Relaxed structures: R-3m GaGeTe(0001) on Pnma SrGd2O4(001)

5 cells of GaGeTe(0001) on 2 of SrGd2O4(001), with [10-10] along [010]; the film is strained by −0.8% and −1.7% in the plane and +0.9% along its normal. The learned potential PET-MAD placed the film on the substrate, for up to three pairs of terminations. DFT then relaxed up to 6 Å on each side of the interface, with the rest of the substrate held and the rest of the film rigid, and the same atoms of each slab alone.

The interface (20 Ga, 32 Gd, 20 Ge, 64 O, 16 Sr and 20 Te atoms), relaxed in r2SCAN+rVV10:
172
Lattice="-6.9009 0 0 -3.4505 -10.0542 0 0 0 60.48" pbc="T T F"
O -6.037 -4.756 7.688
O -2.586 -4.756 7.688
O -7.763 -7.879 8.316
O -4.312 -7.879 8.316
Sr -6.038 -2.558 8.447
Sr -2.587 -2.558 8.447
Gd -7.763 -5.678 8.613
Gd -4.312 -5.678 8.613
Gd -9.488 -9.071 8.812
Gd -6.038 -9.071 8.812
O -4.313 -0.697 8.909
O -0.863 -0.697 8.909
O -7.763 -3.575 9.93
O -4.313 -3.575 9.93
O -6.039 -6.241 10.297
O -2.589 -6.241 10.297
O -9.489 -9.345 10.948
O -6.038 -9.345 10.948
Gd -4.313 -0.832 11.334
Gd -0.862 -0.832 11.334
Gd -6.038 -4.276 11.378
Gd -2.588 -4.276 11.378
Sr -7.764 -7.463 11.714
Sr -4.314 -7.463 11.714
O -6.038 -2.099 12.141
O -2.588 -2.099 12.141
O -7.763 -4.92 12.579
O -4.313 -4.92 12.579
O -7.763 -9.947 13.376
O -4.313 -9.947 13.376
O -6.038 -7.181 13.822
O -2.588 -7.181 13.822
Sr -4.313 -2.513 14.182
Sr -0.863 -2.513 14.182
Gd -9.489 -9.307 14.625
Gd -6.038 -9.307 14.625
Gd -7.763 -5.859 14.646
Gd -4.313 -5.859 14.646
O -6.038 -4.299 15.022
O -2.588 -4.299 15.022
O -6.038 -1.311 15.756
O -2.588 -1.311 15.756
O -7.763 -8.743 16.189
O -4.313 -8.743 16.189
O -7.763 -5.755 16.924
O -4.313 -5.755 16.924
Gd -6.038 -4.195 17.299
Gd -2.588 -4.195 17.299
Gd -4.313 -0.748 17.321
Gd -0.863 -0.748 17.321
Sr -6.038 -7.541 17.763
Sr -2.588 -7.541 17.763
O -7.763 -2.873 18.124
O -4.313 -2.873 18.124
O -6.038 -0.107 18.569
O -2.588 -0.107 18.569
O -6.038 -5.135 19.366
O -2.588 -5.135 19.366
O -7.763 -7.9 19.812
O -4.313 -7.9 19.812
Sr -6.038 -2.514 20.173
Sr -2.588 -2.514 20.173
Gd -9.489 -9.222 20.637
Gd -6.038 -9.222 20.637
Gd -7.763 -5.775 20.615
Gd -4.313 -5.775 20.615
O -4.313 -0.728 21.012
O -0.863 -0.728 21.012
O -7.763 -3.716 21.747
O -4.313 -3.716 21.747
O -6.038 -6.338 22.179
O -2.588 -6.338 22.179
O -9.489 -9.326 22.914
O -6.038 -9.326 22.914
Gd -6.038 -4.28 23.311
Gd -2.588 -4.28 23.311
Gd -4.313 -0.832 23.289
Gd -0.863 -0.832 23.289
Sr -7.763 -7.54 23.753
Sr -4.313 -7.54 23.753
O -6.038 -2.154 24.114
O -2.588 -2.154 24.114
O -7.763 -4.92 24.56
O -4.313 -4.92 24.56
O -7.766 -9.894 25.3
O -4.317 -9.883 25.289
O -6.035 -7.122 25.773
O -2.59 -7.123 25.77
Sr -4.312 -2.474 26.205
Sr -0.863 -2.474 26.179
Gd -9.496 -9.289 26.541
Gd -6.039 -9.287 26.541
Gd -7.763 -5.881 26.629
Gd -4.311 -5.877 26.63
O -6.041 -4.295 27.018
O -2.58 -4.296 27.02
O -6.061 -1.226 27.636
O -2.574 -1.222 27.634
O -7.774 -8.602 28.04
O -4.316 -8.588 28.045
O -7.756 -5.768 29.02
O -4.307 -5.748 29.044
Gd -6.034 -4.086 29.188
Gd -2.573 -4.097 29.194
Gd -4.324 -0.662 29.277
Gd -0.878 -0.688 29.305
Sr -9.498 -7.594 29.586
Sr -6.038 -7.584 29.576
O -4.299 -2.846 29.593
O -7.757 -2.863 29.736
O -9.5 -9.833 30.314
O -6.063 -9.806 30.313
Te -8.014 -8.897 32.829
Te -1.109 -0.9 32.825
Te -4.583 -6.922 32.901
Te -8.026 -4.903 32.875
Te -4.597 -2.881 32.875
Ga -3.402 -8.977 34.129
Ga -3.389 -0.865 34.117
Ga -6.93 -6.944 34.183
Ga -3.445 -4.868 34.153
Ga -6.894 -2.85 34.168
Ge -3.438 -8.925 36.559
Ge -6.882 -6.907 36.593
Ge -3.435 -4.905 36.576
Ge -6.889 -2.898 36.582
Ge -3.441 -0.876 36.552
Ge -5.743 -8.922 37.388
Ge -9.194 -6.911 37.388
Ge -5.743 -4.901 37.388
Ge -2.293 -2.89 37.388
Ge -5.743 -0.879 37.388
Ga -5.742 -8.921 39.81
Ga -9.193 -6.91 39.81
Ga -5.742 -4.899 39.81
Ga -2.292 -2.889 39.81
Ga -5.742 -0.878 39.81
Te -8.05 -8.921 41.092
Te -4.6 -6.91 41.092
Te -8.05 -4.899 41.092
Te -4.6 -2.889 41.092
Te -1.15 -0.878 41.092
Te -5.729 -8.922 44.696
Te -9.18 -6.912 44.696
Te -5.729 -4.901 44.696
Te -2.279 -2.89 44.696
Te -5.729 -0.879 44.696
Ga -8.037 -8.923 45.977
Ga -4.586 -6.912 45.977
Ga -8.037 -4.901 45.977
Ga -4.586 -2.89 45.977
Ga -1.136 -0.879 45.977
Ge -8.037 -8.922 48.399
Ge -4.587 -6.911 48.399
Ge -8.037 -4.9 48.399
Ge -4.587 -2.889 48.399
Ge -1.137 -0.878 48.399
Ge -3.443 -8.923 49.231
Ge -6.893 -6.912 49.231
Ge -3.443 -4.901 49.231
Ge -6.893 -2.89 49.231
Ge -3.443 -0.88 49.231
Ga -3.444 -8.922 51.652
Ga -6.895 -6.912 51.652
Ga -3.445 -4.901 51.652
Ga -6.895 -2.89 51.652
Ga -3.445 -0.879 51.652
Te -5.751 -8.923 52.935
Te -9.202 -6.912 52.935
Te -5.752 -4.901 52.935
Te -2.301 -2.89 52.935
Te -5.752 -0.879 52.935

The strained slab of R-3m GaGeTe(0001) alone (20 Ga, 20 Ge and 20 Te atoms), relaxed in r2SCAN+rVV10:
60
Lattice="-6.9009 0 0 -3.4505 -10.0542 0 0 0 33.6" pbc="T T F"
Te -8.04 -8.961 6.771
Te -4.59 -6.95 6.77
Te -8.041 -4.939 6.77
Te -4.591 -2.929 6.77
Te -1.141 -0.917 6.77
Ga -3.447 -8.961 8.052
Ga -6.897 -6.949 8.052
Ga -3.447 -4.939 8.052
Ga -6.898 -2.928 8.052
Ga -3.448 -0.918 8.052
Ge -3.454 -8.961 10.476
Ge -6.904 -6.95 10.476
Ge -3.454 -4.94 10.476
Ge -6.904 -2.929 10.476
Ge -3.454 -0.918 10.476
Ge -5.76 -8.96 11.293
Ge -9.211 -6.949 11.293
Ge -5.76 -4.938 11.293
Ge -2.31 -2.927 11.293
Ge -5.76 -0.916 11.293
Ga -5.759 -8.959 13.714
Ga -9.21 -6.948 13.714
Ga -5.759 -4.937 13.714
Ga -2.309 -2.926 13.714
Ga -5.759 -0.915 13.714
Te -8.068 -8.958 14.997
Te -4.617 -6.947 14.997
Te -8.067 -4.937 14.997
Te -4.617 -2.926 14.997
Te -1.167 -0.915 14.997
Te -5.746 -8.96 18.601
Te -9.197 -6.949 18.601
Te -5.746 -4.938 18.601
Te -2.296 -2.927 18.601
Te -5.746 -0.916 18.601
Ga -8.054 -8.96 19.882
Ga -4.603 -6.949 19.882
Ga -8.054 -4.938 19.882
Ga -4.603 -2.927 19.882
Ga -1.153 -0.916 19.882
Ge -8.055 -8.959 22.304
Ge -4.604 -6.948 22.304
Ge -8.055 -4.937 22.304
Ge -4.604 -2.926 22.304
Ge -1.154 -0.916 22.304
Ge -3.46 -8.96 23.136
Ge -6.91 -6.949 23.136
Ge -3.46 -4.939 23.136
Ge -6.91 -2.928 23.136
Ge -3.46 -0.917 23.136
Ga -3.461 -8.96 25.556
Ga -6.912 -6.949 25.556
Ga -3.462 -4.938 25.556
Ga -6.912 -2.927 25.556
Ga -3.462 -0.916 25.556
Te -5.768 -8.96 26.84
Te -9.219 -6.949 26.84
Te -5.769 -4.939 26.84
Te -2.318 -2.928 26.84
Te -5.769 -0.917 26.84
